Relaxed crystal structures

LiZr4N5 (I4/m), relaxed in r2SCAN:
{"group": "I4/m", "cell": {"a": 7.19, "c": 4.518}, "sites": [["Li", "2a", 0, 0, 0], ["Zr", "8h", 0.2047, 0.3957, 0], ["N", "2b", 0, 0, 0.5], ["N", "8h", 0.3069, 0.1009, 0]]}

Mg2Zr6CN7 (Fm-3m), relaxed in r2SCAN:
{"group": "Fm-3m", "cell": {"a": 9.115}, "sites": [["Mg", "8c", 0.25, 0.25, 0.25], ["Zr", "24e", 0.2491, 0, 0], ["C", "4a", 0, 0, 0], ["N", "4b", 0.5, 0.5, 0.5], ["N", "24d", 0, 0.25, 0.25]]}

MgZr3CN3 (Pm-3m), relaxed in r2SCAN:
{"group": "Pm-3m", "cell": {"a": 4.576}, "sites": [["Mg", "1a", 0, 0, 0], ["Zr", "3c", 0, 0.5, 0.5], ["C", "1b", 0.5, 0.5, 0.5], ["N", "3d", 0.5, 0, 0]]}

YMg2Zr5CN7 (I4mm), relaxed in r2SCAN:
{"group": "I4mm", "cell": {"a": 6.504, "c": 9.194}, "sites": [["Mg", "4b", 0, 0.5, 0.25], ["Y", "2a", 0, 0, 0.2524], ["Zr", "2a", 0, 0, 0.7496], ["Zr", "8c", 0.2486, 0.2486, 0], ["C", "2a", 0, 0, 0.9955], ["N", "2a", 0, 0, 0.5057], ["N", "4b", 0, 0.5, 0], ["N", "8c", 0.2565, 0.2565, 0.2502]]}

Mg3Zr9C2N10 (P-3m1), relaxed in r2SCAN:
{"group": "P-3m1", "cell": {"a": 6.455, "c": 7.903}, "sites": [["Mg", "1b", 0, 0, 0.5], ["Mg", "2d", "1/3", "2/3", 0.8336], ["Zr", "6i", 0.1672, 0.8328, 0.1681], ["Zr", "3f", 0.5, 0, 0.5], ["C", "2d", "1/3", "2/3", 0.3308], ["N", "1a", 0, 0, 0], ["N", "6i", 0.166, 0.834, 0.6682], ["N", "3e", 0.5, 0, 0]]}

Mg3Zr9C2N10 (P-3m1), relaxed in PBEsol:
{"group": "P-3m1", "cell": {"a": 6.413, "c": 7.857}, "sites": [["Mg", "1b", 0, 0, 0.5], ["Mg", "2d", "1/3", "2/3", 0.8331], ["Zr", "6i", 0.1669, 0.8331, 0.1675], ["Zr", "3f", 0.5, 0, 0.5], ["C", "2d", "1/3", "2/3", 0.3311], ["N", "1a", 0, 0, 0], ["N", "6i", 0.1661, 0.8339, 0.6679], ["N", "3e", 0.5, 0, 0]]}

Mg4Zr12C3N13 (R-3m), relaxed in r2SCAN:
{"group": "R-3m", "cell": {"a": 6.458, "c": 31.637}, "sites": [["Mg", "6c", 0, 0, 0.1251], ["Mg", "6c", 0, 0, 0.3751], ["Zr", "18h", 0.833, 0.167, 0.0419], ["Zr", "18h", 0.8331, 0.1669, 0.5416], ["C", "6c", 0, 0, 0.2508], ["C", "3b", 0, 0, 0.5], ["N", "3a", 0, 0, 0], ["N", "9d", 0.5, 0, 0.5], ["N", "9e", 0.5, 0, 0], ["N", "18h", 0.8326, 0.1674, 0.4162]]}

Mg4Hf3Zr9C3N13 (R3m), relaxed in r2SCAN:
{"group": "R3m", "cell": {"a": 6.438, "c": 31.545}, "sites": [["Mg", "3a", 0, 0, 0.125], ["Mg", "3a", 0, 0, 0.3748], ["Mg", "3a", 0, 0, 0.6243], ["Mg", "3a", 0, 0, 0.8745], ["Zr", "9b", 0.833, 0.167, 0.0415], ["Zr", "9b", 0.1671, 0.8329, 0.9576], ["Zr", "9b", 0.1668, 0.8332, 0.4582], ["Hf", "9b", 0.8331, 0.1669, 0.5412], ["C", "3a", 0, 0, 0.2494], ["C", "3a", 0, 0, 0.7492], ["C", "3a", 0, 0, 0.5008], ["N", "3a", 0, 0, -0.0007], ["N", "9b", 0.5014, 0.4986, 0.5004], ["N", "9b", 0.4997, 0.5003, -0.0006], ["N", "9b", 0.8329, 0.1671, 0.4161], ["N", "9b", 0.1662, 0.8338, 0.5827]]}

Mg3Zr9C2N10 (Cmmm), relaxed in r2SCAN:
{"group": "Cmmm", "cell": {"a": 6.455, "b": 19.36, "c": 4.563}, "sites": [["Mg", "2c", 0.5, 0, 0.5], ["Mg", "4j", 0, 0.1669, 0.5], ["Zr", "2d", 0, 0, 0.5], ["Zr", "4j", 0, 0.333, 0.5], ["Zr", "8p", 0.2506, 0.0838, 0], ["Zr", "4e", 0.25, 0.25, 0], ["C", "4i", 0, 0.3344, 0], ["N", "2a", 0, 0, 0], ["N", "2b", 0.5, 0, 0], ["N", "4i", 0, 0.1658, 0], ["N", "8q", 0.2481, 0.0826, 0.5], ["N", "4f", 0.25, 0.25, 0.5]]}

Mg3Zr9C2N10 (P31m), relaxed in r2SCAN:
{"group": "P31m", "cell": {"a": 5.586, "c": 10.84}, "sites": [["C", "2b", "1/3", "2/3", 0], ["N", "1a", 0, 0, 0.0004], ["Zr", "3c", 0.6659, 0, 0.1206], ["N", "3c", 0.334, 0, 0.2605], ["Zr", "3c", 0.6665, 0, 0.388], ["N", "1a", 0, 0, 0.4963], ["N", "2b", "1/3", "2/3", 0.4955], ["Mg", "3c", 0.3326, 0, 0.6233], ["N", "3c", 0.6652, 0, 0.7527], ["Zr", "3c", 0.3359, 0, 0.8738]]}
